Relaxed point defects in Ca8Al8O19 (Cm)

Each is one defect in a periodic cell, named by the atoms that it adds and removes. Nearby atoms may have rearranged, and its site needn't be the most stable one. Unless it was free, the lattice is the bulk crystal's, which may come from another functional.

One Ca vacancy (Al24Ca23O57, charge -2), loosely relaxed in r2SCAN:
104
Lattice="-7.7813 0 7.4476 3.5153 7.2006 7.4614 -3.5153 7.2006 -7.4614" pbc="T T T"
Al -5.513 7.255 -5.058
Ca -3.538 5.181 -3.897
Al -5.074 7.267 -2.268
O -1.625 5.645 -2.219
O -1.475 8.801 -2.066
Al -1.811 3.615 -1.956
O -3.697 3.761 -1.962
Al -1.85 10.674 -1.997
O -3.709 10.664 -1.888
O -5.794 5.665 -1.846
O -5.873 8.769 -1.785
Al -9.464 7.192 -1.542
Al -1.906 7.218 -1.507
O -3.636 7.221 -1.144
Ca -7.372 5.164 -0.187
O -1.881 3.73 -0.099
O -8.483 7.16 -0.055
Ca -7.444 9.243 -0.141
O -1.861 10.69 -0.087
Ca -0.076 2.02 0.04
Ca -3.804 5.184 0.038
O -0.95 7.179 0.012
Ca -3.849 9.236 0
Ca -0.132 12.368 -0.029
O -1.845 1.539 1.461
O -5.513 5.637 1.589
Al -9.021 7.197 1.643
O -5.483 8.748 1.613
O -1.724 12.87 1.624
O -0.077 3.769 1.735
Al -1.489 7.202 1.702
O -3.845 3.413 1.771
Al -1.915 3.447 1.801
Al -5.704 3.59 1.763
O -7.593 3.773 1.769
O -9.686 8.778 1.788
O -7.593 10.631 1.778
O -0.06 10.662 1.786
Al -5.711 10.815 1.766
Al -1.938 10.824 1.767
O -3.825 10.977 1.777
O -9.761 5.637 1.898
O -2.306 5.69 1.911
O -2.204 8.789 1.923
Al -5.787 7.191 2.376
O -7.558 7.192 2.663
O -0.042 7.172 2.734
O -2.065 3.484 3.631
O -5.762 3.709 3.624
Ca -3.748 5.119 3.573
Ca -3.781 9.282 3.559
O -5.75 10.681 3.619
O -1.988 10.935 3.627
Ca -0.183 4.975 3.731
Ca -7.702 5.157 3.745
Ca -7.726 9.243 3.733
Ca -0.184 9.256 3.736
Ca -3.922 12.386 3.727
Ca -3.942 2.037 3.757
O -5.671 1.573 5.238
O -1.891 5.628 5.225
Al -5.362 7.201 5.25
Al 2.157 7.213 5.247
O -1.905 8.786 5.232
O -5.655 12.832 5.204
O -7.719 3.451 5.502
Al -2.047 3.514 5.484
Al -5.832 3.589 5.497
O -3.965 3.733 5.523
O -3.943 10.686 5.5
Al -5.831 10.833 5.48
Al -2.052 10.832 5.492
O -7.703 10.965 5.499
O -6.095 5.64 5.607
O 1.451 5.66 5.631
O -6.042 8.784 5.629
O 1.445 8.79 5.594
Al -2.185 7.196 5.914
O -3.913 7.194 6.333
Ca -0.137 5.151 7.24
Ca -7.643 5.146 7.324
Ca -0.122 9.241 7.283
Ca -7.675 9.25 7.262
O -5.888 3.483 7.354
O -2.136 3.713 7.371
O -1.231 7.206 7.42
O -2.119 10.678 7.353
O -5.876 10.948 7.35
Ca -4.116 5.146 7.486
Ca -4.115 9.24 7.457
O -5.742 5.701 9.032
Al -1.744 7.202 9.116
O -5.78 8.781 9.07
Al -5.964 10.835 9.214
Al -6.024 3.44 9.271
O -2.478 5.634 9.365
O -2.515 8.757 9.35
Al -6.068 7.212 9.84
O -0.288 7.216 10.123
Ca -4.081 5.124 10.993
Ca -4.051 9.276 11.011
O -5.963 3.717 11.083
O -6.008 10.711 11.079
O -4.16 7.208 13.782

One Ca vacancy (Al24Ca23O57, charge -1, atomic moments summing to 0.4 μB), loosely relaxed in r2SCAN:
104
Lattice="-7.7813 0 7.4476 3.5153 7.2006 7.4614 -3.5153 7.2006 -7.4614" pbc="T T T"
Al -5.62 7.256 -5.252
Ca -3.526 5.155 -3.9
O -1.656 5.653 -2.23
Al -5.113 7.263 -2.068
O -1.49 8.795 -2.062
Al -1.809 3.626 -1.955
O -3.702 3.772 -1.959
Al -1.847 10.669 -1.997
O -5.817 5.681 -1.923
O -3.712 10.644 -1.89
O -5.909 8.764 -1.838
Al -9.47 7.192 -1.543
Al -1.899 7.216 -1.495
O -3.638 7.223 -1.108
Ca -7.395 5.145 -0.194
O -1.875 3.743 -0.1
O -8.469 7.16 -0.067
Ca -7.468 9.26 -0.146
O -1.861 10.698 -0.08
Ca -0.059 2.038 0.014
O -0.953 7.172 0.018
Ca -3.816 9.261 0.03
Ca -0.112 12.351 -0.039
Ca -3.777 5.163 0.067
O -1.838 1.562 1.444
O -5.514 5.643 1.568
Al -9.017 7.197 1.63
O -5.473 8.745 1.601
O -0.073 3.771 1.737
Al -1.485 7.196 1.709
O -1.687 12.878 1.651
O -3.842 3.417 1.762
Al -1.91 3.487 1.8
Al -5.705 3.614 1.759
O -7.592 3.774 1.767
O -9.699 8.772 1.779
O -7.592 10.625 1.779
O -0.058 10.655 1.786
Al -5.712 10.797 1.762
Al -1.93 10.78 1.774
O -3.816 10.978 1.773
O -9.763 5.639 1.892
O -2.296 5.679 1.92
O -2.199 8.786 1.925
Al -5.792 7.192 2.365
O -7.559 7.197 2.656
O -0.04 7.17 2.737
O -2.065 3.484 3.628
O -5.765 3.726 3.621
Ca -3.751 5.127 3.578
Ca -3.791 9.266 3.558
O -5.75 10.671 3.616
O -1.987 10.924 3.625
Ca -0.166 4.976 3.734
Ca -7.712 5.168 3.742
Ca -7.729 9.236 3.739
Ca -0.159 9.25 3.741
Ca -3.955 12.35 3.722
Ca -3.976 2.074 3.755
O -5.686 1.579 5.239
O -1.883 8.783 5.247
O -5.662 12.824 5.21
O -1.874 5.617 5.251
Al -5.354 7.2 5.255
Al 2.16 7.213 5.251
O -7.72 3.473 5.498
Al -2.051 3.543 5.477
Al -5.836 3.617 5.497
O -3.966 3.744 5.522
O -3.94 10.676 5.495
Al -5.835 10.818 5.479
Al -2.053 10.791 5.482
O -7.705 10.955 5.499
O -6.088 5.642 5.613
O 1.448 5.66 5.636
O -6.038 8.781 5.632
O 1.457 8.798 5.602
Al -2.167 7.192 5.93
O -3.896 7.193 6.335
Ca -0.154 5.13 7.216
Ca -7.622 5.154 7.338
Ca -7.669 9.243 7.26
Ca -0.135 9.267 7.259
O -2.122 10.696 7.343
O -5.873 10.941 7.35
O -5.887 3.49 7.357
O -2.136 3.694 7.366
O -1.2 7.207 7.438
Ca -4.118 5.149 7.493
Ca -4.116 9.232 7.462
O -5.734 5.707 9.038
Al -1.752 7.202 9.121
O -5.78 8.788 9.074
Al -5.961 10.83 9.216
Al -6.023 3.432 9.277
O -2.461 5.628 9.37
O -2.5 8.763 9.359
Al -6.063 7.217 9.845
O -0.282 7.217 10.152
Ca -4.084 5.119 10.992
Ca -4.05 9.28 11.017
O -5.962 3.71 11.086
O -6.009 10.717 11.08
O -4.164 7.205 13.794

One Al vacancy (Al23Ca24O57, charge +1), loosely relaxed in r2SCAN:
104
Lattice="-7.7813 0 7.4476 3.5153 7.2006 7.4614 -3.5153 7.2006 -7.4614" pbc="T T T"
Ca -3.634 5.081 -3.974
Ca -3.633 9.319 -3.975
O -1.642 5.655 -2.246
O -1.642 8.745 -2.246
Al -1.795 3.718 -1.988
O -3.698 3.792 -1.964
O -5.815 5.645 -1.997
O -5.815 8.755 -1.997
O -3.697 10.608 -1.964
Al -1.795 10.683 -1.989
Al -5.246 7.2 -1.755
Al -9.377 7.199 -1.461
Al -1.908 7.2 -1.509
O -3.661 7.2 -1.089
Ca -7.477 5.006 -0.248
Ca -7.477 9.392 -0.248
O -1.87 3.836 -0.093
O -1.871 10.564 -0.093
Ca -0.141 2.085 0.001
O -0.98 7.201 -0.003
Ca -0.141 12.315 0.002
Ca -3.836 5.167 0.059
O -8.207 7.2 0.092
Ca -3.836 9.233 0.059
O -5.6 5.708 1.495
O -5.598 8.692 1.498
O -1.829 1.53 1.594
O -1.831 12.869 1.593
Al -5.748 3.49 1.738
Al -9.148 7.2 1.666
Al -6.371 7.201 1.657
Al -1.497 7.2 1.691
Al -5.748 10.909 1.739
O -3.843 3.537 1.769
O -7.613 3.785 1.764
Al -1.965 3.814 1.797
O -0.095 3.824 1.784
O -9.909 5.658 1.826
O -9.908 8.744 1.825
O -7.613 10.615 1.764
Al -1.966 10.588 1.797
O -0.095 10.576 1.784
O -3.844 10.863 1.769
O -2.336 5.702 1.974
O -2.335 8.699 1.973
O -7.714 7.2 2.735
O -0.028 7.2 2.682
O -1.998 3.582 3.63
O -5.76 3.687 3.589
O -5.761 10.713 3.59
O -1.997 10.818 3.63
Ca -3.961 2.049 3.667
Ca -3.969 5.182 3.661
Ca -3.969 9.218 3.66
Ca -3.961 12.351 3.668
Ca -7.586 5.187 3.811
Ca -0.114 5.182 3.791
Ca -7.587 9.212 3.811
Ca -0.115 9.219 3.791
O -5.573 1.586 5.338
Al 2.211 7.2 5.322
O -5.572 12.813 5.338
O -1.793 5.669 5.391
O -1.794 8.73 5.391
O -7.729 3.461 5.486
Al -5.825 3.617 5.476
O -3.903 3.732 5.478
Al -2.05 3.684 5.476
O -5.906 5.479 5.545
O -5.908 8.919 5.543
O -3.904 10.668 5.477
Al -2.051 10.715 5.475
Al -5.825 10.782 5.478
O -7.729 10.94 5.486
O 1.494 5.618 5.659
O 1.494 8.781 5.658
Al -1.815 7.2 6.219
Ca -7.524 5.228 7.21
Ca -7.524 9.173 7.209
O -2.114 3.686 7.336
Ca -0.076 4.978 7.271
Ca -4.193 5.279 7.333
Ca -4.195 9.121 7.331
Ca -0.075 9.422 7.271
O -2.114 10.713 7.335
O -5.909 3.466 7.365
O -3.062 7.2 7.425
O -5.91 10.935 7.366
O -0.513 7.2 7.644
Al -1.929 7.201 8.973
Al 0.874 7.2 9.035
O -5.754 5.641 9.052
O -5.754 8.758 9.054
Al -5.967 3.594 9.219
Al -5.966 10.805 9.219
O -2.414 5.564 9.402
O -2.415 8.837 9.402
Al -6.038 7.2 9.819
O -0.433 7.2 10.189
Ca -4.056 5.111 11.004
Ca -4.055 9.29 11.005
O -6.032 3.679 11.067
O -6.033 10.722 11.068
O -4.086 7.2 13.86

One Al vacancy (Al23Ca24O57, charge -1), loosely relaxed in r2SCAN:
104
Lattice="-7.7813 0 7.4476 3.5153 7.2006 7.4614 -3.5153 7.2006 -7.4614" pbc="T T T"
Al -5.577 7.2 -5.113
Ca -3.564 5.107 -3.918
Ca -3.564 9.293 -3.917
O -1.593 5.629 -2.213
Al -5.092 7.2 -2.197
O -1.594 8.771 -2.214
Al -1.805 3.629 -1.974
O -3.69 3.75 -1.951
O -3.69 10.65 -1.951
Al -1.804 10.772 -1.974
O -5.789 5.636 -1.804
O -5.789 8.763 -1.805
Al -9.422 7.2 -1.47
Al -1.912 7.2 -1.514
O -3.636 7.2 -1.106
Ca -7.445 5.071 -0.226
Ca -7.445 9.329 -0.226
O -1.868 3.777 -0.093
O -1.869 10.623 -0.093
Ca -0.117 2.06 0.027
Ca -3.864 5.162 0.014
O -8.37 7.2 0.036
O -0.966 7.2 -0.002
Ca -3.864 9.238 0.013
Ca -0.118 12.341 0.027
O -1.753 1.569 1.616
O -1.754 12.831 1.614
Al -5.726 3.425 1.74
O -5.495 5.678 1.654
Al -9.109 7.201 1.669
Al -1.52 7.2 1.682
O -5.494 8.722 1.653
Al -5.726 10.974 1.74
O -3.834 3.453 1.773
Al -1.959 3.705 1.791
O -7.598 3.77 1.761
O -0.083 3.813 1.782
O -7.597 10.63 1.761
O -0.084 10.587 1.782
Al -1.959 10.694 1.791
O -3.834 10.946 1.773
O -9.845 5.647 1.871
Al -6.157 7.2 1.868
O -9.844 8.755 1.871
O -2.319 5.67 1.967
O -2.318 8.731 1.966
O -7.65 7.2 2.712
O -0.049 7.2 2.681
O -1.998 3.511 3.637
O -5.754 3.599 3.578
O -5.754 10.8 3.577
O -1.997 10.889 3.637
Ca -3.917 2.038 3.734
Ca -3.925 5.145 3.684
Ca -3.924 9.255 3.684
Ca -3.918 12.362 3.733
Ca -7.597 5.142 3.799
Ca -0.178 5.169 3.765
Ca -0.178 9.231 3.765
Ca -7.597 9.259 3.8
O -5.603 1.562 5.293
O -1.89 5.64 5.261
Al 2.181 7.2 5.298
O -1.891 8.76 5.26
O -5.603 12.839 5.292
O -7.742 3.375 5.483
Al -5.843 3.555 5.468
Al -2.05 3.639 5.497
O -3.923 3.679 5.492
O -5.984 5.4 5.499
O -5.984 8.999 5.499
O -3.923 10.721 5.491
Al -5.843 10.844 5.468
Al -2.05 10.761 5.497
O -7.742 11.026 5.483
O 1.457 5.631 5.637
O 1.457 8.769 5.636
Al -2.084 7.2 6.066
O -3.594 7.2 6.855
Ca -7.57 5.194 7.182
Ca -7.57 9.205 7.181
Ca -0.07 5.126 7.312
Ca -4.235 5.232 7.317
Ca -4.235 9.168 7.317
Ca -0.07 9.274 7.311
O -5.916 3.423 7.366
O -2.113 3.722 7.358
O -0.924 7.2 7.443
O -2.113 10.677 7.358
O -5.916 10.978 7.366
O -5.777 5.631 9.05
Al -1.725 7.2 9.034
O -5.777 8.768 9.051
Al -5.968 3.592 9.221
Al -5.969 10.807 9.221
O -2.458 5.648 9.333
O -2.459 8.752 9.333
Al -6.071 7.2 9.791
O -0.301 7.201 10.149
Ca -4.063 5.146 10.975
Ca -4.064 9.253 10.975
O -6.019 3.705 11.072
O -6.02 10.695 11.071
O -4.131 7.2 13.838

One Al vacancy (Al23Ca24O57, charge -3), loosely relaxed in r2SCAN:
104
Lattice="-7.7813 0 7.4476 3.5153 7.2006 7.4614 -3.5153 7.2006 -7.4614" pbc="T T T"
Al -5.638 7.199 -5.144
Ca -3.592 5.132 -3.926
Ca -3.592 9.267 -3.927
O -1.569 5.633 -2.207
Al -5.099 7.2 -2.238
O -1.568 8.767 -2.206
Al -1.799 3.653 -1.985
O -3.703 3.768 -1.958
O -3.703 10.632 -1.959
Al -1.799 10.748 -1.985
O -5.781 5.638 -1.834
O -5.781 8.762 -1.836
Al -9.507 7.2 -1.557
Al -1.889 7.2 -1.511
O -3.622 7.2 -1.16
Ca -7.4 5.176 -0.17
Ca -7.399 9.224 -0.17
O -1.862 3.772 -0.105
O -8.553 7.2 -0.051
O -1.862 10.629 -0.105
Ca -0.126 2.039 0.017
Ca -3.882 5.188 0.002
O -0.959 7.2 0.008
Ca -3.881 9.213 0.002
Ca -0.125 12.362 0.017
O -5.645 5.61 1.416
O -5.644 8.79 1.418
O -1.766 1.566 1.6
O -1.767 12.832 1.598
Al -5.731 3.581 1.72
Al -9.039 7.2 1.664
Al -1.502 7.2 1.699
Al -5.73 10.819 1.72
O -3.828 3.517 1.758
Al -1.963 3.724 1.786
O -7.62 3.768 1.772
O -0.079 3.772 1.788
O -7.619 10.632 1.771
O -0.079 10.628 1.788
Al -1.962 10.678 1.786
O -3.828 10.883 1.758
O -9.836 5.669 1.913
O -9.836 8.732 1.913
O -2.23 5.637 1.952
O -2.23 8.764 1.95
Al -5.725 7.2 2.244
O -7.556 7.201 2.616
O -0.038 7.201 2.714
Ca -4.014 2.038 3.636
O -2.003 3.5 3.632
O -5.754 3.709 3.585
O -5.754 10.692 3.585
O -2.002 10.9 3.632
Ca -4.015 12.362 3.636
Ca -3.899 5.247 3.72
Ca -3.898 9.153 3.717
Ca -7.509 5.246 3.837
Ca -0.199 5.152 3.779
Ca -7.509 9.154 3.836
Ca -0.199 9.248 3.779
O -5.695 1.552 5.178
O -5.694 12.849 5.179
O -1.99 5.668 5.269
Al 2.137 7.2 5.254
O -1.99 8.732 5.268
O -7.742 3.382 5.482
Al -5.833 3.536 5.498
O -3.944 3.617 5.495
Al -2.088 3.564 5.488
O -3.944 10.782 5.494
Al -2.088 10.836 5.489
Al -5.833 10.864 5.497
O -7.742 11.017 5.483
O 1.412 5.632 5.605
O 1.411 8.768 5.605
O -5.966 5.376 5.665
O -5.967 9.025 5.664
Al -2.054 7.2 6.128
Ca -7.557 5.173 7.25
Ca -7.558 9.227 7.249
O -2.117 3.755 7.325
Ca -0.078 5.089 7.332
Ca -4.217 5.183 7.337
Ca -4.217 9.216 7.337
Ca -0.077 9.312 7.332
O -2.118 10.644 7.325
O -5.921 3.321 7.384
O -3.291 7.2 7.37
O -0.784 7.2 7.399
O -5.92 11.077 7.385
Al -1.872 7.2 8.874
O -5.789 5.64 9.031
O -5.789 8.76 9.031
Al -5.965 3.502 9.235
Al -5.965 10.897 9.235
O -2.383 5.572 9.372
O -2.383 8.829 9.373
Al -6.059 7.2 9.801
O -0.349 7.2 10.071
Ca -4.045 5.107 10.953
Ca -4.045 9.293 10.952
O -6.036 3.691 11.074
O -6.037 10.708 11.074
O -4.201 7.2 13.795

One Al vacancy (Al23Ca24O57, charge -2, atomic moments summing to 0.4 μB), loosely relaxed in r2SCAN:
104
Lattice="-7.7813 0 7.4476 3.5153 7.2006 7.4614 -3.5153 7.2006 -7.4614" pbc="T T T"
Al -5.634 7.2 -5.151
Ca -3.579 5.116 -3.928
Ca -3.579 9.283 -3.928
O -1.595 5.63 -2.212
Al -5.096 7.199 -2.23
O -1.595 8.77 -2.211
Al -1.806 3.634 -1.98
O -3.706 3.748 -1.956
O -3.706 10.652 -1.956
Al -1.805 10.767 -1.98
O -5.781 5.636 -1.825
O -5.782 8.764 -1.827
Al -9.494 7.2 -1.533
Al -1.906 7.2 -1.513
O -3.634 7.2 -1.134
Ca -7.415 5.152 -0.18
Ca -7.414 9.248 -0.18
O -1.863 3.777 -0.099
O -1.864 10.623 -0.1
Ca -0.116 2.049 0.023
Ca -3.868 5.176 -0.006
O -8.516 7.2 -0.031
O -0.954 7.2 -0.005
Ca -3.867 9.225 -0.006
Ca -0.116 12.351 0.023
O -5.584 5.63 1.489
O -5.583 8.769 1.489
O -1.749 1.573 1.609
O -1.751 12.826 1.608
Al -5.725 3.528 1.729
Al -9.053 7.2 1.666
Al -1.497 7.2 1.684
Al -5.725 10.872 1.729
O -3.825 3.507 1.761
Al -1.959 3.729 1.79
O -7.609 3.767 1.764
O -0.079 3.8 1.788
O -7.609 10.633 1.763
O -0.079 10.6 1.788
Al -1.959 10.673 1.79
O -3.826 10.894 1.761
O -9.816 5.655 1.912
O -9.815 8.747 1.911
O -2.276 5.663 1.957
O -2.275 8.738 1.956
Al -5.866 7.2 2.155
O -7.57 7.2 2.66
O -0.035 7.2 2.698
Ca -4 2.026 3.648
O -2.004 3.51 3.635
O -5.76 3.687 3.582
O -5.76 10.713 3.581
O -2.003 10.891 3.635
Ca -4.001 12.374 3.648
Ca -3.905 5.183 3.705
Ca -3.904 9.217 3.704
Ca -7.585 5.177 3.814
Ca -0.209 5.165 3.788
Ca -7.585 9.223 3.814
Ca -0.209 9.235 3.788
O -5.681 1.553 5.205
O -5.681 12.847 5.205
O -2.02 5.672 5.259
Al 2.141 7.2 5.277
O -2.02 8.728 5.259
O -7.742 3.391 5.486
Al -5.835 3.547 5.482
O -3.943 3.622 5.496
Al -2.086 3.564 5.492
O -3.943 10.778 5.495
Al -2.086 10.836 5.492
Al -5.835 10.853 5.482
O -7.741 11.009 5.487
O -5.951 5.4 5.597
O 1.425 5.625 5.618
O 1.424 8.775 5.617
O -5.951 9 5.596
Al -2.051 7.2 6.122
Ca -7.555 5.182 7.216
Ca -7.555 9.218 7.215
O -2.12 3.736 7.336
Ca -0.069 5.1 7.344
Ca -4.206 5.201 7.324
Ca -4.206 9.199 7.324
Ca -0.069 9.3 7.344
O -2.12 10.663 7.336
O -5.914 3.367 7.376
O -3.278 7.2 7.376
O -0.784 7.2 7.39
O -5.914 11.032 7.376
Al -1.878 7.2 8.865
O -5.775 5.637 9.026
O -5.775 8.763 9.027
Al -5.963 3.552 9.23
Al -5.963 10.847 9.231
O -2.381 5.579 9.378
O -2.381 8.821 9.378
Al -6.055 7.2 9.79
O -0.349 7.2 10.06
Ca -4.038 5.127 10.962
Ca -4.037 9.273 10.962
O -6.027 3.707 11.074
O -6.027 10.693 11.075
O -4.189 7.2 13.814

One O vacancy (Al24Ca24O56, charge +2), loosely relaxed in r2SCAN:
104
Lattice="-7.7813 0 7.4476 3.5153 7.2006 7.4614 -3.5153 7.2006 -7.4614" pbc="T T T"
Al -5.553 7.19 -5.093
Ca -3.527 5.134 -3.866
Ca -3.634 9.181 -3.895
O -1.687 8.857 -2.321
O -1.628 5.651 -2.21
Al -5.131 7.194 -2.207
Al -1.798 3.606 -1.962
O -3.651 10.654 -2.019
O -3.671 3.746 -1.917
O -5.816 8.783 -1.858
O -5.827 5.629 -1.823
Al -1.836 10.743 -1.764
Al -1.942 7.253 -1.576
Al -9.49 7.195 -1.549
O -3.66 7.231 -1.154
Ca -7.41 5.18 -0.169
Ca -7.391 9.216 -0.206
Ca -0.118 1.988 -0.059
O -1.782 3.715 -0.06
O -0.998 7.249 -0.062
Ca -3.817 5.181 0.004
O -8.56 7.226 -0.03
O -1.858 10.639 -0.023
Ca -3.868 9.203 0.066
Ca -0.068 12.385 0.064
O -1.686 1.565 1.635
O -5.472 5.644 1.585
Al -1.499 7.212 1.647
O -5.553 8.774 1.61
O -1.765 12.839 1.579
Al -5.7 3.603 1.749
O -7.612 3.779 1.745
Al -9.037 7.23 1.678
O -3.808 3.435 1.767
Al -1.93 3.593 1.795
O -0.061 10.636 1.811
Al -5.693 10.798 1.78
Al -1.943 10.79 1.817
O -3.826 10.957 1.789
O -2.165 5.614 1.918
O -9.801 5.671 1.906
O -2.253 8.758 1.933
O -7.656 10.646 1.879
O 0.066 3.751 1.956
O -9.691 8.851 1.986
Al -5.794 7.189 2.356
O -7.56 7.166 2.646
O -0.021 7.215 2.631
Ca -3.797 5.131 3.545
O -2 3.488 3.638
O -5.762 3.727 3.601
Ca -3.769 9.263 3.602
O -5.737 10.695 3.624
Ca -3.962 2.038 3.722
Ca -7.714 5.151 3.73
Ca -7.583 9.169 3.745
O -1.982 10.927 3.656
Ca -0.308 5.236 3.755
Ca -0.163 9.24 3.763
Ca -3.912 12.363 3.753
O -5.686 1.566 5.208
Al 2.144 7.159 5.221
O -1.894 8.786 5.246
O -5.675 12.818 5.219
O -1.925 5.61 5.288
Al -5.371 7.207 5.259
O -7.834 10.943 5.327
Al -5.83 3.587 5.449
O -7.715 3.457 5.488
Al -2.078 3.589 5.491
O -3.957 3.732 5.499
O 1.443 5.528 5.493
O -3.957 10.668 5.529
Al -5.826 10.819 5.476
Al -2.057 10.801 5.517
O -6.076 5.634 5.633
O 1.458 8.737 5.644
O -6.097 8.785 5.619
Al -2.19 7.214 5.942
O -3.919 7.219 6.338
Ca -7.692 5.183 7.244
O -5.883 3.447 7.286
Ca -0.151 5.165 7.329
Ca -0.13 9.252 7.293
O -5.96 10.948 7.33
O -2.123 3.699 7.366
Ca -4.074 5.183 7.43
O -1.198 7.211 7.42
Ca -7.585 9.211 7.374
O -2.109 10.683 7.364
Ca -4.082 9.248 7.468
Al -5.933 3.541 9.028
O -5.747 8.725 9.025
Al -1.738 7.211 9.107
O -5.727 5.542 9.179
Al -5.965 10.828 9.231
O -2.459 5.624 9.314
O -2.479 8.774 9.356
Al -6.032 7.175 9.837
O -0.284 7.203 10.12
Ca -3.922 5.226 10.999
Ca -4.043 9.261 10.998
O -6.002 10.683 11.083
O -4.194 7.151 13.759

One O vacancy (Al24Ca24O56, charge +1, atomic moments summing to 0.4 μB), loosely relaxed in r2SCAN:
104
Lattice="-7.7813 0 7.4476 3.5153 7.2006 7.4614 -3.5153 7.2006 -7.4614" pbc="T T T"
Al -5.547 7.194 -5.095
Ca -3.535 5.136 -3.88
Ca -3.568 9.238 -3.898
O -1.665 8.813 -2.268
O -1.637 5.633 -2.215
Al -5.125 7.198 -2.205
Al -1.806 3.605 -1.96
O -3.681 10.649 -1.974
O -3.688 3.745 -1.936
Al -1.827 10.763 -1.861
O -5.83 5.629 -1.832
O -5.826 8.777 -1.849
Al -9.479 7.199 -1.545
Al -1.936 7.223 -1.55
O -3.66 7.214 -1.14
Ca -7.41 5.166 -0.171
Ca -7.399 9.231 -0.188
O -1.825 3.72 -0.078
O -1.861 10.655 -0.063
Ca -0.098 2.015 -0.021
Ca -3.828 5.17 0.006
O -8.53 7.212 -0.036
O -0.982 7.225 -0.043
Ca -3.857 9.219 0.039
Ca -0.072 12.372 0.033
O -1.707 1.562 1.619
O -5.485 5.642 1.589
O -5.528 8.764 1.603
O -1.75 12.838 1.585
Al -9.029 7.211 1.665
Al -1.495 7.205 1.66
O -3.817 3.434 1.775
Al -5.702 3.602 1.757
Al -1.934 3.595 1.784
O -7.602 3.773 1.76
O -7.615 10.636 1.816
O -0.061 10.637 1.799
Al -5.697 10.801 1.772
Al -1.941 10.792 1.794
O -3.824 10.962 1.781
O -0.007 3.757 1.852
O -9.782 5.65 1.904
O -2.196 5.622 1.913
O -9.723 8.808 1.937
O -2.243 8.761 1.92
Al -5.793 7.193 2.363
O -7.56 7.183 2.656
O -0.025 7.202 2.656
O -1.992 3.484 3.635
O -5.759 3.725 3.612
Ca -3.785 5.13 3.554
Ca -3.776 9.267 3.583
O -5.749 10.687 3.622
O -1.987 10.924 3.643
Ca -3.952 2.043 3.732
Ca -7.707 5.154 3.736
Ca -7.656 9.212 3.738
Ca -3.932 12.358 3.744
Ca -0.223 5.18 3.751
Ca -0.174 9.24 3.752
O -5.673 1.574 5.222
Al 2.154 7.183 5.242
O -1.895 8.782 5.244
O -5.673 12.822 5.223
O -1.9 5.617 5.258
Al -5.373 7.203 5.257
O -7.769 10.942 5.422
O -7.716 3.455 5.496
Al -5.83 3.592 5.471
Al -2.072 3.596 5.495
O -3.955 3.741 5.505
O -3.956 10.663 5.519
Al -5.83 10.816 5.481
Al -2.062 10.8 5.507
O -6.082 5.632 5.631
O 1.448 5.581 5.565
O -6.092 8.779 5.614
O 1.452 8.757 5.635
Al -2.187 7.205 5.934
O -3.916 7.208 6.333
O -5.883 3.461 7.325
Ca -7.679 5.165 7.268
Ca -0.14 5.16 7.308
Ca -7.618 9.23 7.33
Ca -0.13 9.251 7.294
O -5.923 10.939 7.343
O -2.121 3.713 7.364
Ca -4.087 5.174 7.45
O -1.21 7.206 7.425
O -2.113 10.678 7.362
Ca -4.088 9.242 7.466
O -5.752 8.739 9.036
Al -5.943 3.561 9.125
O -5.74 5.586 9.122
Al -1.741 7.205 9.117
Al -5.96 10.82 9.226
O -2.475 5.631 9.343
O -2.48 8.771 9.359
Al -6.038 7.187 9.832
O -0.28 7.202 10.125
Ca -3.992 5.17 11.003
Ca -4.035 9.268 11.008
O -6.006 10.684 11.082
O -4.18 7.178 13.776
